Relaxed structures: I4/mmm Ba2ZrO4(001) on I-42d CdSnP2(100)

4 cells of Ba2ZrO4(001) on 1 of CdSnP2(100), with [1-10] along [010]; the film is strained by +0.0% and −2.2% in the plane and +1.0% along its normal. The learned potential PET-MAD placed the film on the substrate, for up to three pairs of terminations. DFT then relaxed up to 6 Å on each side of the interface, with the rest of the substrate held and the rest of the film rigid, and the same atoms of each slab alone.

The interface (24 Ba, 16 Cd, 48 O, 32 P, 16 Sn and 12 Zr atoms), relaxed in r2SCAN+rVV10:
148
Lattice="5.9115 0 0 0 11.5636 0 0 0 57.6" pbc="T T F"
P 3.879 8.161 7.282
P 2.323 9.686 7.361
Sn 3.438 0.091 8.742
Sn 0.063 8.886 8.751
Cd 3.311 6.327 8.961
Cd 5.4 2.183 9.155
P 1.642 1.321 10.15
P 4.406 4.334 10.179
P 1.308 7.211 10.208
P 4.55 10.14 10.417
Sn 2.901 2.884 11.677
Sn 5.895 5.75 11.714
Cd 2.915 8.645 11.689
Cd 0.101 0.061 11.786
P 1.478 4.336 13.142
P 4.387 1.445 13.188
P 4.48 7.227 13.188
P 1.478 10.118 13.235
Sn 2.956 0 14.666
Cd 0 2.891 14.666
Cd 2.956 5.782 14.666
Sn 0 8.673 14.666
P 1.524 1.445 16.144
P 1.431 7.227 16.144
P 4.434 10.118 16.098
P 4.434 4.336 16.191
Cd 0 0 17.622
Sn 2.956 2.891 17.622
Sn 0 5.782 17.622
Cd 2.956 8.673 17.622
P 4.387 1.445 19.1
P 1.478 4.336 19.053
P 4.48 7.227 19.1
P 1.478 10.118 19.147
Sn 2.956 0 20.578
Cd 0 2.891 20.578
Cd 2.956 5.782 20.578
Sn 0 8.673 20.578
P 4.434 10.118 22.009
P 1.524 1.445 22.056
P 4.434 4.336 22.102
P 1.431 7.227 22.056
Cd 0 0 23.534
Sn 2.956 2.891 23.534
Sn 0 5.782 23.534
Cd 2.956 8.673 23.534
P 4.387 1.445 25.012
P 1.478 4.336 24.965
P 4.48 7.227 25.012
P 1.478 10.118 25.058
Sn 2.983 11.526 26.438
Cd 0.005 2.934 26.516
Sn 0.052 8.643 26.489
Cd 2.935 5.716 26.569
P 1.692 1.477 27.938
P 4.424 10.094 27.906
P 4.506 4.345 28.101
P 1.221 7.11 28.053
Cd 3.339 8.046 29.001
Cd 0.005 0.174 29.136
Sn 3.253 2.68 29.512
Sn 5.357 6.2 29.725
P 1.512 4.007 30.908
P 4.246 0.687 30.958
O 4.686 1.326 32.435
Ba 1.495 1.014 32.545
Ba 1.68 6.86 32.494
Ba 4.582 9.486 32.548
O 1.719 3.9 32.593
Ba 4.54 4.099 32.599
O 1.466 9.536 32.632
O 4.329 6.889 32.755
O 3.146 11.116 34.468
O 2.961 2.4 34.627
O 0.194 5.444 34.63
Zr 1.582 9.714 34.635
O 0.154 11.265 34.614
Zr 4.519 1.056 34.738
O 0.004 2.579 34.659
Zr 1.582 3.932 34.785
O 3.131 5.285 34.816
Zr 4.538 6.831 34.76
O 0.033 8.343 34.82
O 3.012 8.246 34.87
Ba 1.567 0.996 36.694
Ba 4.542 3.964 36.729
Ba 1.564 6.875 36.712
Ba 4.521 9.718 36.697
O 4.475 1.023 36.777
O 1.541 3.877 36.836
O 1.587 9.863 36.842
O 4.586 6.757 36.913
O 1.561 1.06 39.354
O 4.516 3.95 39.354
O 1.561 6.841 39.354
O 4.516 9.732 39.354
Ba 4.516 1.062 39.477
Ba 1.561 3.953 39.477
Ba 4.516 6.844 39.477
Ba 1.561 9.735 39.477
Zr 1.561 1.061 41.485
O 0.081 2.505 41.485
O 3.038 2.507 41.486
Zr 4.516 3.952 41.485
O 0.082 5.398 41.486
O 3.037 5.396 41.485
Zr 1.561 6.843 41.485
O 0.081 8.287 41.485
O 3.038 8.289 41.486
Zr 4.516 9.734 41.485
O 0.082 11.18 41.486
O 3.037 11.178 41.485
Ba 4.517 1.062 43.493
Ba 1.561 3.953 43.493
Ba 4.517 6.844 43.493
Ba 1.561 9.735 43.493
O 1.561 1.061 43.617
O 4.517 3.952 43.617
O 1.561 6.843 43.617
O 4.517 9.734 43.617
O 4.513 1.063 46.11
O 1.558 3.954 46.11
O 4.513 6.845 46.11
O 1.558 9.736 46.11
Ba 1.56 1.063 46.239
Ba 4.515 3.954 46.239
Ba 1.56 6.845 46.239
Ba 4.515 9.736 46.239
Zr 4.515 1.062 48.269
O 0.08 2.507 48.267
O 3.031 2.502 48.263
Zr 1.559 3.953 48.269
O 0.075 5.393 48.263
O 3.036 5.398 48.267
Zr 4.515 6.843 48.269
O 0.08 8.289 48.267
O 3.031 8.284 48.263
Zr 1.559 9.734 48.269
O 0.075 11.175 48.263
O 3.036 11.18 48.267
Ba 1.567 1.065 50.245
Ba 4.523 3.956 50.245
Ba 1.567 6.847 50.245
Ba 4.523 9.738 50.245
O 4.51 1.06 50.347
O 1.555 3.951 50.347
O 4.51 6.841 50.347
O 1.555 9.732 50.347

The strained slab of I4/mmm Ba2ZrO4(001) alone (24 Ba, 48 O and 12 Zr atoms), relaxed in r2SCAN+rVV10:
84
Lattice="5.9115 0 0 0 11.5636 0 0 0 32" pbc="T T F"
O 3.932 1.538 7.128
O 1.185 4.395 7.128
O 3.932 7.32 7.128
O 1.182 10.176 7.128
Ba 1.132 1.555 7.197
Ba 3.999 4.435 7.197
Ba 1.132 7.338 7.197
Ba 4.002 10.217 7.198
O 5.689 0.262 9.147
O 5.688 6.043 9.148
Zr 4.04 1.534 9.203
O 5.343 3.154 9.163
Zr 1.082 4.425 9.203
O 2.731 5.696 9.24
Zr 4.04 7.316 9.203
O 5.343 8.935 9.164
Zr 1.082 10.207 9.203
O 2.733 11.477 9.238
O 2.388 2.804 9.255
O 2.388 8.586 9.256
Ba 1.069 1.521 11.256
Ba 4.045 4.413 11.256
Ba 1.069 7.302 11.256
Ba 4.045 10.195 11.256
O 4.086 1.527 11.354
O 1.035 4.433 11.354
O 4.087 7.309 11.355
O 1.035 10.216 11.354
O 1.081 1.522 13.885
O 4.036 4.413 13.885
O 1.081 7.304 13.885
O 4.036 10.195 13.885
Ba 4.036 1.524 14.008
Ba 1.081 4.415 14.008
Ba 4.036 7.306 14.008
Ba 1.081 10.197 14.008
O 2.557 0.076 16.016
O 5.514 0.079 16.017
Zr 1.081 1.523 16.017
O 2.558 2.97 16.017
O 5.512 2.967 16.016
Zr 4.036 4.414 16.017
O 2.557 5.858 16.016
O 5.514 5.86 16.017
Zr 1.081 7.305 16.017
O 5.512 8.749 16.016
O 2.558 8.751 16.017
Zr 4.036 10.196 16.017
Ba 4.037 1.524 18.025
Ba 1.081 4.415 18.025
Ba 4.037 7.306 18.025
Ba 1.081 10.197 18.025
O 1.081 1.524 18.149
O 4.037 4.415 18.149
O 1.081 7.306 18.149
O 4.037 10.196 18.149
O 4.033 1.526 20.641
O 1.077 4.417 20.641
O 4.033 7.308 20.641
O 1.077 10.198 20.641
Ba 1.079 1.526 20.771
Ba 4.035 4.417 20.771
Ba 1.079 7.308 20.771
Ba 4.035 10.198 20.771
O 2.556 0.078 22.798
O 5.507 0.074 22.795
Zr 4.035 1.524 22.801
O 2.551 2.965 22.795
O 5.512 2.969 22.798
Zr 1.079 4.415 22.801
O 2.556 5.86 22.798
O 5.507 5.856 22.795
Zr 4.035 7.306 22.801
O 2.551 8.746 22.795
O 5.512 8.751 22.798
Zr 1.079 10.197 22.801
Ba 1.087 1.527 24.776
Ba 4.043 4.418 24.776
Ba 1.087 7.309 24.776
Ba 4.043 10.2 24.776
O 4.03 1.522 24.879
O 1.075 4.413 24.879
O 4.03 7.304 24.879
O 1.075 10.195 24.879
